Relaxed point defects in AsTeS2 (P1)

Each is one defect in a periodic cell, named by the atoms that it adds and removes. Nearby atoms may have rearranged, and its site needn't be the most stable one. Unless it was free, the lattice is the bulk crystal's, which may come from another functional.

One interstitial F atom (As12FS24Te12, charge -1), relaxed in r2SCAN+rVV10:
49
Lattice="1.1081 -11.8204 -0.385 -6.6301 -5.2028 8.4422 -6.2851 -5.5271 -8.5447" pbc="T T T"
S -6.207 -16.67 -7.456
S -6.782 -10.678 -7.124
Te -5.032 -16.975 -5.381
Te -5.903 -13.79 -5.112
Te -5.466 -11.032 -5.146
Te -6.637 -7.889 -4.752
S -2.655 -14.746 -3.013
S -7.113 -13.87 -3.037
S -3.193 -8.302 -2.751
S -7.88 -7.91 -2.698
S -0.581 -12.109 -2.105
S -4.7 -11.716 -1.976
S -8.967 -16.889 -1.945
S -9.395 -11.206 -1.675
S -0.956 -5.973 -1.687
S -5.52 -5.717 -1.603
As -9.804 -18.939 -1.39
As -5.503 -13.796 -1.425
As -1.685 -8.061 -1.058
As -10.32 -13.19 -1.019
As -6.35 -7.763 -1.003
As -2.204 -2.289 -1.002
As -7.287 -16.794 -0.356
As -12.051 -16.358 -0.444
As -3.063 -11.399 -0.417
As -7.532 -11.116 -0.319
As -12.344 -10.344 -0.23
As -3.845 -5.39 -0.086
S -11.461 -18.459 0.15
S -2.696 -13.552 0.226
S -7.068 -13.286 0.174
S -11.853 -12.458 0.491
S -3.289 -7.538 0.487
S -7.96 -7.186 0.502
F -11.147 -9.382 0.754
S -8.733 -16.467 1.315
S -4.543 -10.84 1.261
S -8.791 -10.675 1.507
S -5.264 -4.993 1.65
Te -3.224 -11.168 3.238
Te -7.667 -16.951 3.505
Te -3.852 -13.846 3.504
Te -7.581 -11.095 3.521
Te -3.876 -5.243 3.605
Te -8.427 -13.741 3.742
Te -4.293 -7.978 3.842
Te -9.106 -7.912 3.818
S -5.11 -13.623 5.539
S -5.588 -7.867 5.858

One interstitial F atom (As12FS24Te12, charge +1), loosely relaxed in r2SCAN+rVV10:
49
Lattice="1.1081 -11.8204 -0.385 -6.6301 -5.2028 8.4422 -6.2851 -5.5271 -8.5447" pbc="T T T"
S -6.232 -16.844 -7.157
S -6.766 -10.792 -7.23
Te -5.638 -11.219 -5.152
Te -5.114 -17.007 -5.018
Te -6.381 -13.936 -5.033
Te -6.523 -7.998 -4.71
S -1.824 -14.203 -3.288
S -7.351 -13.976 -2.839
S -3.181 -8.436 -2.792
S -7.76 -8.112 -2.645
F -4.458 -14.683 -2.497
S -5.061 -11.728 -1.987
S -8.859 -17.111 -1.763
S -9.631 -10.953 -1.682
S -5.495 -5.783 -1.614
As -5.583 -13.866 -1.397
As -9.756 -19.156 -1.293
As -1.538 -8.177 -1.22
As -6.174 -7.877 -1.034
As -10.104 -13.055 -0.945
As -1.875 -1.959 -0.891
As -3.33 -11.307 -0.56
As -11.969 -16.5 -0.485
As -3.657 -5.485 -0.28
As -7.194 -16.975 -0.219
S -2.655 -13.426 -0.06
As -8.098 -10.735 0.016
As -12.361 -10.445 0.115
S -11.422 -18.603 0.188
S -3.114 -7.619 0.343
S -8.185 -13.006 0.392
S -11.831 -12.65 0.51
S -7.75 -7.33 0.54
S -4.763 -11.05 1.188
S -5 -4.958 1.486
S -8.555 -16.924 1.657
S -9.525 -10.123 1.689
Te -3.298 -11.125 3.094
Te -7.151 -16.085 3.405
Te -8.965 -13.559 3.381
Te -3.451 -13.822 3.544
Te -8.133 -10.836 3.489
Te -3.683 -5.247 3.47
Te -4.159 -7.934 3.772
Te -7.745 -7.298 4.014
S -4.888 -13.78 5.464
S -5.901 -7.983 5.456
S -7.399 -11.316 6.573
S -6.598 -16.913 6.669

One interstitial F atom (As12FS24Te12, atomic moments summing to 0.6 μB), loosely relaxed in r2SCAN+rVV10:
49
Lattice="1.1081 -11.8204 -0.385 -6.6301 -5.2028 8.4422 -6.2851 -5.5271 -8.5447" pbc="T T T"
S -6.283 -16.776 -7.282
S -6.58 -10.926 -7.094
Te -5.408 -11.345 -5.047
Te -6.322 -13.987 -4.864
Te -6.078 -5.318 -4.916
Te -6.397 -8.073 -4.753
S -7.903 -14.016 -3.213
S -2.708 -13.93 -3.171
S -3.008 -8.36 -2.838
S -7.704 -8.11 -2.743
S -9.027 -17.282 -2.037
S -0.247 -11.774 -2.046
S -9.751 -11.111 -1.827
S -5.426 -5.802 -1.728
S -5.003 -11.66 -1.564
As -9.793 -19.336 -1.394
F -5.548 -14.628 -1.273
As -10.516 -13.205 -1.275
As -1.468 -8.119 -1.179
As -2.196 -2.041 -1.196
As -6.197 -7.845 -1.042
As -7.22 -16.973 -0.671
As -11.814 -16.589 -0.396
As -3.117 -11.183 -0.38
As -8.088 -10.849 -0.271
As -3.655 -5.442 -0.347
As -12.607 -10.523 -0.198
As -5.458 -13.32 -0.058
S -2.487 -13.352 0.141
S -11.335 -18.74 0.184
S -7.727 -13.031 0.254
S -12.136 -12.711 0.277
S -3.084 -7.535 0.352
S -7.859 -7.273 0.442
S -8.569 -16.329 1.056
S -4.502 -10.839 1.389
S -9.531 -10.38 1.426
S -5.027 -4.913 1.388
Te -7.29 -16.631 3.069
Te -8.149 -10.708 3.363
Te -3.814 -5.305 3.421
Te -3.673 -13.94 3.496
Te -8.47 -13.476 3.494
Te -3.31 -11.18 3.467
Te -4.574 -7.984 3.561
Te -9.078 -7.486 3.684
S -5.035 -14.029 5.464
S -5.792 -7.879 5.611
S -7.267 -11.28 6.665

One interstitial B atom (As12BS24Te12, charge +3), loosely relaxed in r2SCAN+rVV10:
49
Lattice="1.1081 -11.8204 -0.385 -6.6301 -5.2028 8.4422 -6.2851 -5.5271 -8.5447" pbc="T T T"
S -5.458 -13.215 -8.487
S -4.718 -16.142 -7.51
S -7.198 -10.932 -6.765
Te -4.884 -13.493 -5.058
Te -5.106 -5.462 -5.116
Te -6.838 -7.648 -4.961
Te -5.655 -10.727 -4.931
B -3.134 -12.949 -3.557
S -6.386 -14.154 -3.304
S -2.312 -14.642 -3.072
S -8.263 -7.366 -3.032
S -3.775 -7.59 -2.906
S -3.889 -11.984 -2.169
S -9.185 -11.764 -2.044
S -9.402 -16.812 -1.725
As -10.452 -18.838 -1.556
As -5.052 -13.867 -1.459
S -0.334 -12.021 -1.535
S -1.488 -5.623 -1.516
S -6.178 -5.386 -1.454
As -6.848 -7.534 -1.218
As -10.186 -13.596 -1.128
As -2.345 -7.704 -1.123
As -7.361 -11.236 -0.788
As -1.825 -2.438 -0.844
As -12.035 -10.739 -0.583
As -7.763 -16.885 -0.132
As 0.329 -5.486 -0.137
S -6.59 -13.197 0.038
As -4.538 -5.167 0.125
S -11.716 -12.716 0.383
S -3.983 -7.353 0.436
S -8.52 -7.308 0.373
S -2.172 -13.969 0.474
As -1.296 -11.894 0.998
S -8.613 -10.631 1.048
S -3.099 -10.541 1.036
S -9.333 -16.762 1.58
S -5.935 -4.925 1.915
Te -7.536 -11.316 3.082
Te -4.155 -13.605 3.339
Te -2.668 -11.247 3.321
Te -8.067 -17.094 3.627
Te -9.108 -13.55 3.666
Te -8.672 -8.095 3.683
Te -4.485 -8.028 3.688
Te -4.393 -5.269 3.74
S -5.54 -13.007 5.205
S -5.523 -8.299 5.831

One interstitial B atom (As12BS24Te12, charge +1), relaxed in r2SCAN+rVV10:
49
Lattice="1.1081 -11.8204 -0.385 -6.6301 -5.2028 8.4422 -6.2851 -5.5271 -8.5447" pbc="T T T"
S -6.089 -16.753 -7.494
S -6.823 -11.097 -6.924
Te -5.828 -5.415 -5.203
Te -5.497 -11.343 -4.921
Te -6.633 -8.018 -4.875
Te -5.888 -14.07 -4.68
S -7.977 -7.732 -2.89
S -7.397 -14.146 -2.788
S -3.221 -8.233 -2.716
S -2.869 -14.478 -2.558
As -1.669 -2.462 -2.096
S -9.14 -17.005 -1.95
S -4.379 -11.791 -1.836
S -5.576 -5.571 -1.751
S -9.347 -11.314 -1.612
S -0.851 -5.97 -1.612
As -9.898 -19.14 -1.427
B -3.345 -13.218 -1.357
As -6.39 -7.65 -1.269
As -10.231 -13.342 -1.065
As -6.083 -14.59 -1.013
As -1.71 -8.019 -1.023
As -7.508 -16.853 -0.421
As -12.527 -10.736 -0.432
As -7.512 -11.266 -0.264
As -12.029 -16.524 -0.232
As -3.853 -5.306 -0.232
As -3.275 -10.889 -0.008
S -11.438 -18.696 0.187
S -12.052 -12.851 0.238
S -2.696 -13.081 0.322
S -3.418 -7.47 0.4
S -7.871 -7.116 0.4
S -7.246 -13.444 0.52
S -8.772 -16.56 1.392
S -8.849 -10.571 1.423
S -4.971 -10.558 1.419
S -5.269 -4.794 1.49
Te -7.282 -16.621 3.299
Te -3.49 -10.936 3.283
Te -3.978 -13.662 3.43
Te -3.857 -4.934 3.441
Te -7.704 -10.891 3.52
Te -8.603 -13.558 3.69
Te -3.85 -7.674 3.718
Te -8.284 -7.643 3.691
S -5.194 -13.7 5.495
S -5.269 -7.961 5.631
S -6.925 -17.228 6.268

One interstitial B atom (As12BS24Te12, charge -1), relaxed in r2SCAN+rVV10:
49
Lattice="1.1081 -11.8204 -0.385 -6.6301 -5.2028 8.4422 -6.2851 -5.5271 -8.5447" pbc="T T T"
S -6.431 -16.883 -7.351
S -6.463 -10.977 -7.093
Te -5.232 -11.298 -5.047
Te -6.109 -5.276 -5.047
Te -6.254 -8.063 -4.894
Te -6.123 -13.951 -4.842
S -7.556 -8.185 -2.877
S -7.318 -14.037 -2.783
S -3.332 -14.126 -2.659
S -2.983 -8.367 -2.708
S -0.551 -11.836 -2.099
S -8.832 -17.418 -2.02
As -2.216 -2.258 -1.865
S -4.635 -11.369 -1.761
S -5.444 -5.767 -1.757
S -9.473 -11.104 -1.575
As -9.733 -19.419 -1.428
B -4.219 -13.177 -1.276
As -6.043 -7.936 -1.193
As -10.365 -13.133 -1.108
As -1.498 -8.048 -1.025
As -5.96 -14.33 -0.917
As -7.072 -17.236 -0.533
As -11.711 -16.648 -0.387
As -3.703 -5.302 -0.362
As -7.686 -10.975 -0.132
As -3.319 -10.824 -0.007
S -11.274 -18.811 0.167
S -12.222 -12.743 0.196
S -3.144 -13.067 0.305
S -7.649 -7.612 0.375
S -3.153 -7.38 0.417
S -7.315 -13.175 0.454
S -8.492 -16.764 1.176
S -5.052 -4.737 1.405
S -4.958 -10.365 1.518
S -9.166 -10.632 1.562
Te -7.187 -16.742 3.201
Te -4.055 -13.702 3.319
Te -3.612 -10.949 3.422
Te -3.662 -4.937 3.371
Te -7.872 -10.85 3.583
Te -8.332 -13.642 3.707
Te -4.038 -7.635 3.698
Te -8.541 -7.714 3.921
S -5.064 -13.976 5.503
S -5.461 -7.661 5.625
S -7.234 -11.233 6.757
As -5.427 -16.904 7.837

One interstitial B atom (As12BS24Te12, charge +2, atomic moments summing to 0.6 μB), loosely relaxed in r2SCAN+rVV10:
49
Lattice="1.1081 -11.8204 -0.385 -6.6301 -5.2028 8.4422 -6.2851 -5.5271 -8.5447" pbc="T T T"
S -6.227 -16.711 -7.281
S -6.644 -10.849 -6.951
Te -5.913 -13.845 -5.014
Te -5.198 -11.143 -5.048
Te -5.934 -5.295 -4.987
Te -6.678 -7.954 -4.679
S -2.64 -14.287 -3.019
S -7.153 -13.74 -2.976
S -2.74 -8.195 -2.747
S -7.855 -7.753 -2.603
S -0.347 -11.891 -2.005
S -9.652 -11.195 -1.864
S -4.772 -11.494 -1.792
S -9.46 -17.498 -1.715
S -5.41 -5.656 -1.667
As -9.911 -19.927 -1.361
As -5.629 -13.566 -1.283
As -10.523 -13.256 -1.264
As -1.272 -7.965 -1.013
As -6.225 -7.673 -1.014
As -2.16 -2.183 -0.994
As -7.378 -16.99 -0.751
As -7.893 -10.96 -0.428
As -11.902 -15.915 -0.261
As -3.091 -11.313 -0.237
As -12.651 -10.533 -0.249
As -3.632 -5.361 -0.245
B -10.301 -17.349 0.034
S -7.343 -13.099 0.149
S -2.591 -13.492 0.22
S -12.069 -12.629 0.322
S -3.04 -7.475 0.367
S -7.891 -7.119 0.524
S -10.829 -19.029 0.575
S -8.873 -16.3 0.933
S -9.267 -10.566 1.342
S -4.626 -11.048 1.418
S -5.039 -4.937 1.475
Te -7.721 -16.83 3.112
Te -7.788 -10.742 3.232
Te -3.466 -11.268 3.505
Te -3.79 -5.331 3.489
Te -4.417 -8.033 3.627
Te -3.859 -14.042 3.731
Te -8.068 -13.449 3.679
Te -9.098 -7.718 3.792
S -5.768 -7.893 5.607
S -5.299 -14.21 5.662
S -7.081 -11.12 6.765

One interstitial B atom (As12BS24Te12, atomic moments summing to 0.6 μB), loosely relaxed in r2SCAN+rVV10:
49
Lattice="1.1081 -11.8204 -0.385 -6.6301 -5.2028 8.4422 -6.2851 -5.5271 -8.5447" pbc="T T T"
S -6.187 -16.714 -7.534
S -6.94 -10.803 -6.95
Te -5.903 -5.147 -5.205
Te -5.529 -11.065 -5.023
Te -5.827 -13.827 -4.898
Te -6.449 -7.841 -4.922
S -7.138 -13.968 -2.886
S -7.739 -7.716 -2.898
S -3.261 -8.353 -2.704
S -2.678 -14.572 -2.605
S -9.195 -17.038 -1.898
S -4.731 -11.783 -1.798
S -9.432 -11.31 -1.698
S -1.039 -5.947 -1.59
S -5.522 -5.496 -1.644
As -10.04 -19.076 -1.258
As -5.635 -13.803 -1.189
As -6.24 -7.625 -1.186
As -10.233 -13.337 -1.018
As -1.737 -8.099 -0.991
B -2.801 -14.845 -0.847
As -7.392 -16.859 -0.505
As -12.523 -10.657 -0.414
As -12.202 -16.376 -0.276
As -3.03 -11.531 -0.325
As -7.688 -11.043 -0.242
As -4.042 -5.095 0.027
S -12.088 -12.794 0.23
S -11.618 -18.521 0.29
S -7.953 -7.215 0.284
S -7.169 -13.184 0.369
S -2.599 -13.727 0.504
S -3.264 -7.699 0.529
S -8.786 -16.607 1.265
S -4.431 -10.934 1.339
S -9.108 -10.605 1.468
S -5.488 -4.993 1.748
Te -7.391 -16.556 3.226
Te -3.177 -11.295 3.352
Te -7.81 -10.881 3.473
Te -4.116 -13.898 3.609
Te -8.215 -7.573 3.596
Te -3.99 -5.212 3.624
Te -8.628 -13.575 3.708
Te -3.878 -7.993 3.674
S -5.335 -13.689 5.665
S -5.195 -8.277 5.672
S -6.837 -17.202 6.216
As -8.121 -7.639 6.216

One interstitial N atom (As12NS24Te12, charge -1), loosely relaxed in r2SCAN+rVV10:
49
Lattice="1.1081 -11.8204 -0.385 -6.6301 -5.2028 8.4422 -6.2851 -5.5271 -8.5447" pbc="T T T"
S -6.358 -17.13 -7.155
S -6.11 -10.939 -7.057
Te -4.985 -11.808 -5.13
Te -6.38 -14.203 -4.939
Te -6.166 -5.567 -4.745
Te -6.198 -8.324 -4.541
S -2.592 -13.808 -3.286
S -7.735 -14.128 -2.891
S -7.546 -8.374 -2.561
S -2.927 -8.393 -2.572
S -8.701 -17.16 -2.232
S -0.232 -11.724 -1.888
S -5.508 -11.954 -1.692
S -9.762 -11.074 -1.705
S -5.359 -5.835 -1.654
N -6.864 -14.767 -1.62
As -9.379 -19.257 -1.547
As -10.436 -13.218 -1.237
As -2.253 -1.962 -1.157
As -1.378 -8.097 -0.918
As -7.056 -16.57 -0.772
As -6.155 -7.907 -0.776
As -3.568 -11.356 -0.631
As -11.543 -16.645 -0.501
As -6.058 -13.671 -0.317
As -3.615 -5.386 -0.3
S -2.803 -13.401 -0.009
As -8.194 -10.708 -0.041
As -12.593 -10.602 -0.028
S -10.936 -18.751 0.064
S -12.093 -12.809 0.294
S -7.985 -12.853 0.636
S -7.791 -7.429 0.576
S -2.957 -7.402 0.568
S -8.543 -16.02 0.965
S -4.76 -10.835 1.249
S -5.004 -4.846 1.418
S -9.721 -10.298 1.622
Te -7.234 -16.454 2.927
Te -3.336 -11.056 3.177
Te -3.615 -13.831 3.315
Te -8.318 -10.603 3.545
Te -3.792 -5.191 3.461
Te -4.495 -7.883 3.598
Te -8.882 -7.328 3.597
Te -8.471 -13.396 3.745
S -4.767 -13.871 5.421
S -5.728 -7.839 5.653
S -7.148 -11.338 6.758

One interstitial N atom (As12NS24Te12, charge +1), loosely relaxed in r2SCAN+rVV10:
49
Lattice="1.1081 -11.8204 -0.385 -6.6301 -5.2028 8.4422 -6.2851 -5.5271 -8.5447" pbc="T T T"
S -6.363 -16.66 -7.296
S -6.679 -10.674 -7.143
Te -4.911 -16.868 -5.389
Te -5.275 -10.911 -5.207
Te -5.679 -13.635 -5.093
Te -6.369 -7.803 -4.754
N -6.72 -13.66 -3.257
S -8.087 -14.533 -3.225
S -2.542 -14.4 -3.066
S -3.202 -8.302 -2.713
S -7.627 -7.861 -2.714
S -9.099 -17.302 -1.999
S -0.365 -11.991 -1.983
S -4.815 -11.455 -2.004
S -0.878 -5.983 -1.711
As -5.61 -13.561 -1.642
S -9.541 -11.102 -1.616
S -5.316 -5.644 -1.457
As -9.908 -19.287 -1.271
As -1.596 -8.092 -1.113
As -6.157 -7.719 -0.98
As -10.371 -13.117 -0.904
As -2.212 -2.247 -0.943
As -11.6 -22.307 -0.6
As -7.331 -16.948 -0.569
As -11.979 -16.453 -0.45
As -3.184 -11.323 -0.391
As -7.682 -10.981 -0.28
S -7.159 -13.199 -0.045
S -2.812 -13.518 0.128
As -3.677 -5.413 0.106
S -11.541 -18.616 0.2
S -12.146 -12.592 0.42
S -3.08 -7.571 0.539
S -7.87 -7.232 0.471
S -8.709 -16.473 1.17
S -4.644 -10.889 1.313
S -9.081 -10.754 1.473
S -5.139 -5.326 1.86
Te -7.438 -16.859 3.177
Te -3.356 -11.348 3.274
Te -4.209 -14.016 3.449
Te -7.815 -11.011 3.504
Te -8.461 -13.696 3.768
Te -8.899 -7.781 3.797
Te -3.828 -4.974 3.847
Te -3.784 -7.895 4.062
S -5.221 -13.966 5.624
S -5.42 -8.011 5.823

One interstitial N atom (As12NS24Te12, atomic moments summing to 0.6 μB), loosely relaxed in r2SCAN+rVV10:
49
Lattice="1.1081 -11.8204 -0.385 -6.6301 -5.2028 8.4422 -6.2851 -5.5271 -8.5447" pbc="T T T"
S -5.014 -13.402 -8.128
S -6.067 -16.695 -7.406
S -6.844 -10.798 -7.006
Te -5.44 -10.96 -5.052
Te -5.923 -5.174 -4.995
Te -5.829 -13.71 -4.868
Te -6.58 -7.865 -4.81
S -2.549 -14.327 -2.98
N -6.671 -13.733 -2.95
S -3.146 -8.225 -2.853
S -7.849 -7.847 -2.775
S -7.96 -14.736 -2.749
S -0.228 -12.049 -1.975
S -4.745 -11.474 -1.905
S -9.162 -17.284 -1.832
S -9.397 -11.316 -1.825
S -0.835 -5.944 -1.694
S -5.519 -5.615 -1.683
As -5.525 -13.548 -1.396
As -9.99 -19.276 -1.141
As -10.174 -13.364 -1.139
As -1.662 -8.014 -1.137
As -6.284 -7.711 -1.125
As -2.139 -2.259 -0.901
As -7.344 -16.937 -0.5
As -12.05 -16.434 -0.282
As -3.047 -11.28 -0.344
As -7.719 -10.935 -0.334
As -12.444 -10.68 -0.316
As -3.826 -5.318 -0.184
S -2.63 -13.438 0.233
S -7.091 -13.081 0.17
S -11.919 -12.775 0.34
S -3.294 -7.466 0.375
S -7.861 -7.28 0.462
S -8.698 -16.478 1.265
S -4.508 -10.834 1.331
S -9.161 -10.614 1.388
S -5.258 -4.926 1.529
Te -7.39 -16.815 3.254
Te -3.256 -11.192 3.361
Te -7.838 -10.879 3.381
Te -3.932 -5.239 3.504
Te -3.867 -13.899 3.643
Te -4.344 -8.023 3.648
Te -8.351 -13.586 3.66
Te -8.962 -7.721 3.846
S -5.177 -13.914 5.652
S -5.472 -8.047 5.758

One interstitial N atom (As12NS24Te12, charge -3), loosely relaxed in r2SCAN+rVV10:
49
Lattice="1.1081 -11.8204 -0.385 -6.6301 -5.2028 8.4422 -6.2851 -5.5271 -8.5447" pbc="T T T"
S -5.64 -13.585 -8.224
S -5.718 -17.165 -7.458
Te -5.829 -11.279 -5.271
Te -6.054 -14.02 -5.238
Te -5.825 -5.868 -4.932
Te -7.291 -8.15 -4.304
S -3.262 -8.043 -3.433
S -3.008 -14.655 -3.189
S -6.685 -14.163 -2.909
S -0.729 -11.99 -2.606
S -8.413 -7.246 -2.389
S -9.728 -16.524 -1.996
S -4.567 -11.718 -2
S -9.063 -10.937 -2.047
S -1.03 -5.994 -1.933
As -4.834 -13.961 -1.564
As -1.927 -8.066 -1.591
S -5.632 -5.522 -1.578
As -2.342 -2.233 -1.556
As -9.536 -12.928 -1.184
As -6.799 -7.327 -0.814
As -10.106 -19.238 -0.721
As -7.897 -16.214 -0.59
As -2.807 -11.339 -0.583
As -11.745 -10.594 -0.167
As 0.445 -5.81 -0.199
As -3.89 -5.398 -0.069
S -2.366 -13.459 0.049
S -3.417 -7.64 0.088
S -7.167 -18.238 0.222
N -10.82 -9.067 0.455
S -6.382 -13.442 0.571
As -6.279 -11.267 0.688
S -10.574 -12.272 0.768
S -9.488 -16.15 0.988
S -4.07 -10.851 1.327
S -1.06 -5.257 1.46
S -5.169 -5.189 1.733
Te -10.465 -8.626 2.478
S -7.045 -11.036 2.886
Te -7.659 -8.738 2.896
Te -8.456 -16.743 3.314
Te -8.077 -14.03 3.579
Te -3.882 -14.152 3.913
Te -4.238 -8.151 4.019
Te -3.852 -5.212 4.006
Te -3.296 -11.147 4.147
S -5.092 -14.307 5.957
S -5.19 -7.968 6.208

One interstitial Li atom (As12LiS24Te12, charge +1), relaxed in r2SCAN+rVV10:
49
Lattice="1.1081 -11.8204 -0.385 -6.6301 -5.2028 8.4422 -6.2851 -5.5271 -8.5447" pbc="T T T"
S -6.274 -16.825 -7.218
S -6.709 -10.945 -7.133
Te -5.475 -11.369 -5.109
Te -6.241 -14.049 -4.884
Te -6.119 -5.338 -4.807
Te -6.527 -8.093 -4.669
S -2.486 -14.238 -3.021
S -7.365 -13.87 -2.782
S -3.109 -8.344 -2.802
S -7.805 -8.103 -2.637
S -8.979 -17.147 -1.931
S -0.197 -11.919 -1.896
S -4.942 -11.623 -1.856
S -0.725 -6.143 -1.757
S -9.683 -11.211 -1.715
S -5.481 -5.799 -1.621
As -9.73 -19.257 -1.419
As -5.749 -13.658 -1.183
As -10.433 -13.275 -1.054
As -1.563 -8.199 -1.139
As -6.28 -7.835 -0.959
As -2.086 -2.181 -0.94
As -7.223 -16.896 -0.496
As -11.929 -16.565 -0.411
As -3.189 -11.362 -0.4
As -7.893 -10.941 -0.314
As -3.707 -5.519 -0.191
As -12.532 -10.559 -0.077
S -2.653 -13.517 0.148
S -11.344 -18.746 0.177
S -7.361 -13.064 0.33
S -3.159 -7.657 0.398
S -12.012 -12.704 0.501
S -7.92 -7.205 0.548
S -8.574 -16.322 1.293
S -4.577 -10.962 1.343
S -9.23 -10.454 1.463
S -5.098 -5.096 1.544
Li -9.95 -18.164 2.083
Te -7.288 -16.648 3.337
Te -3.237 -11.271 3.313
Te -7.899 -10.841 3.425
Te -3.656 -13.999 3.491
Te -8.499 -13.545 3.586
Te -3.82 -5.413 3.558
Te -4.372 -8.122 3.815
Te -8.86 -7.608 3.818
S -4.999 -13.931 5.488
S -5.682 -8.036 5.827

One interstitial Li atom (As12LiS24Te12, charge -1), loosely relaxed in r2SCAN+rVV10:
49
Lattice="1.1081 -11.8204 -0.385 -6.6301 -5.2028 8.4422 -6.2851 -5.5271 -8.5447" pbc="T T T"
As -5.205 -17.208 -8.675
S -5.881 -7.603 -8.081
S -6.587 -11.271 -7.317
S -6.696 -17.049 -6.974
Te -5.589 -11.591 -5.147
Te -6.597 -14.15 -4.771
Te -6.45 -8.323 -4.637
Te -6.437 -5.524 -4.598
S -2.901 -13.681 -3.36
S -7.994 -13.797 -2.85
S -7.722 -8.479 -2.603
S -2.734 -7.516 -2.417
S -8.711 -17.477 -1.816
S -0.547 -11.619 -1.775
S -5.707 -11.582 -1.674
As -1.487 -13.729 -1.595
S -10.086 -11.107 -1.586
S -5.357 -6.087 -1.644
As -11.01 -13.191 -1.371
As -9.361 -19.531 -1.135
As -6.511 -13.65 -1.083
As -6.108 -8.124 -1.011
As -6.875 -17.085 -0.472
As -3.859 -11.242 -0.365
As -3.358 -6.196 -0.397
As -11.387 -16.774 -0.232
S -3.144 -13.389 -0.052
As -8.546 -10.899 0.091
S -11.081 -19.008 0.244
S -8.124 -13.106 0.413
S -7.557 -7.404 0.623
S -3.437 -8.093 0.795
S -4.656 -4.758 1.303
S -7.874 -16.339 1.378
S -5.117 -11.191 1.553
S -9.921 -10.832 1.9
Te -5.735 -15.162 2.326
Te -4.671 -7.889 3.034
Te -8.096 -19.105 3.122
Te -3.522 -5.4 3.314
Te -3.63 -11.004 3.431
Te -3.159 -13.826 3.527
Te -8.425 -9.927 3.582
Te -7.708 -13.638 3.81
Li -5.176 -16.807 4.791
S -6.084 -7.46 5.437
S -4.397 -14.372 5.526
As -7.269 -13.37 6.359
S -6.247 -11.285 6.39

One interstitial Li atom (As12LiS24Te12, charge -3), loosely relaxed in r2SCAN+rVV10:
49
Lattice="1.1081 -11.8204 -0.385 -6.6301 -5.2028 8.4422 -6.2851 -5.5271 -8.5447" pbc="T T T"
As -5.915 -10.504 -7.953
S -4.913 -15.903 -7.892
S -5.526 -12.764 -7.703
Te -4.498 -9.821 -5.817
Te -6.187 -14.84 -5.242
Te -6.065 -7.636 -5.003
Te -6.853 -17.183 -3.958
S -7.095 -13.327 -3.555
S -2.45 -14.622 -3.229
S -6.985 -8.673 -3.037
Li -3.43 -6.016 -2.953
S -2.997 -8.579 -2.889
S -4.538 -11.684 -2.327
As -5.498 -13.751 -2.003
S -0.512 -11.974 -2.018
S -9.45 -11.525 -1.936
S -1.164 -5.894 -1.862
S -5.523 -5.657 -1.803
S -9.7 -16.737 -1.59
As -10.344 -13.344 -1.067
As -1.499 -7.963 -1.15
As -6.189 -7.61 -1.104
As -2.22 -2.197 -0.989
As -7.598 -16.786 -0.785
As -12.324 -10.499 -0.831
As -10.42 -18.75 -0.553
As -3.317 -11.339 -0.462
As -6.9 -11.155 -0.317
S -8.305 -7.179 -0.187
S -6.758 -13.427 -0.131
S -2.859 -13.559 0.044
S -12.02 -12.457 0.259
As -3.217 -5.268 0.345
S -3.132 -7.576 0.414
S -5.014 -10.805 0.981
S -8.676 -16.457 1.25
S -8.427 -10.715 1.28
S -4.963 -4.993 1.721
S -1.512 -4.946 1.855
Te -7.21 -16.946 3.074
Te -3.07 -11.549 3.311
Te -7.68 -10.96 3.632
Te -8.846 -7.85 3.609
Te -7.985 -13.731 3.766
Te -4.387 -8.187 3.809
Te -3.923 -14.038 4.126
Te -4.127 -5.429 4.066
S -5.604 -8.396 5.845
S -5.342 -13.764 6.073

One interstitial Li atom (As12LiS24Te12, atomic moments summing to 0.6 μB), relaxed in r2SCAN+rVV10:
49
Lattice="1.1081 -11.8204 -0.385 -6.6301 -5.2028 8.4422 -6.2851 -5.5271 -8.5447" pbc="T T T"
S -6.314 -16.869 -7.239
S -6.714 -11.015 -7.133
Te -5.058 -17.077 -5.186
Te -5.463 -11.266 -5.08
Te -6.246 -14.06 -4.884
Te -6.404 -8.081 -4.663
S -2.455 -14.259 -3.102
S -7.355 -13.923 -2.771
S -3.067 -8.41 -2.804
S -7.747 -8.144 -2.667
S -8.948 -17.178 -1.932
S -0.201 -11.915 -1.918
S -4.969 -11.627 -1.851
S -0.69 -6.152 -1.757
S -9.642 -11.215 -1.682
S -5.485 -5.787 -1.628
As -9.715 -19.279 -1.411
As -5.756 -13.67 -1.165
As -10.426 -13.275 -1.051
As -1.536 -8.202 -1.137
As -6.265 -7.836 -0.965
As -2.1 -2.187 -0.995
As -7.243 -16.909 -0.437
As -11.905 -16.58 -0.378
As -3.19 -11.375 -0.426
As -7.923 -10.934 -0.197
As -3.697 -5.517 -0.222
As -12.554 -10.578 -0.076
S -2.669 -13.542 0.101
S -11.313 -18.769 0.19
S -7.359 -13.089 0.358
S -3.171 -7.661 0.368
S -12.056 -12.743 0.462
S -7.911 -7.244 0.55
S -8.664 -16.347 1.277
S -4.559 -10.956 1.334
S -9.368 -10.566 1.493
S -5.069 -5.083 1.534
Li -9.958 -18.192 2.166
Te -3.197 -11.272 3.287
Te -7.413 -16.428 3.388
Te -3.635 -13.988 3.494
Te -8.54 -13.542 3.538
Te -8.072 -10.632 3.531
Te -3.762 -5.396 3.529
Te -8.796 -7.592 3.748
Te -4.3 -8.098 3.81
S -4.985 -13.926 5.487
S -5.648 -8 5.797
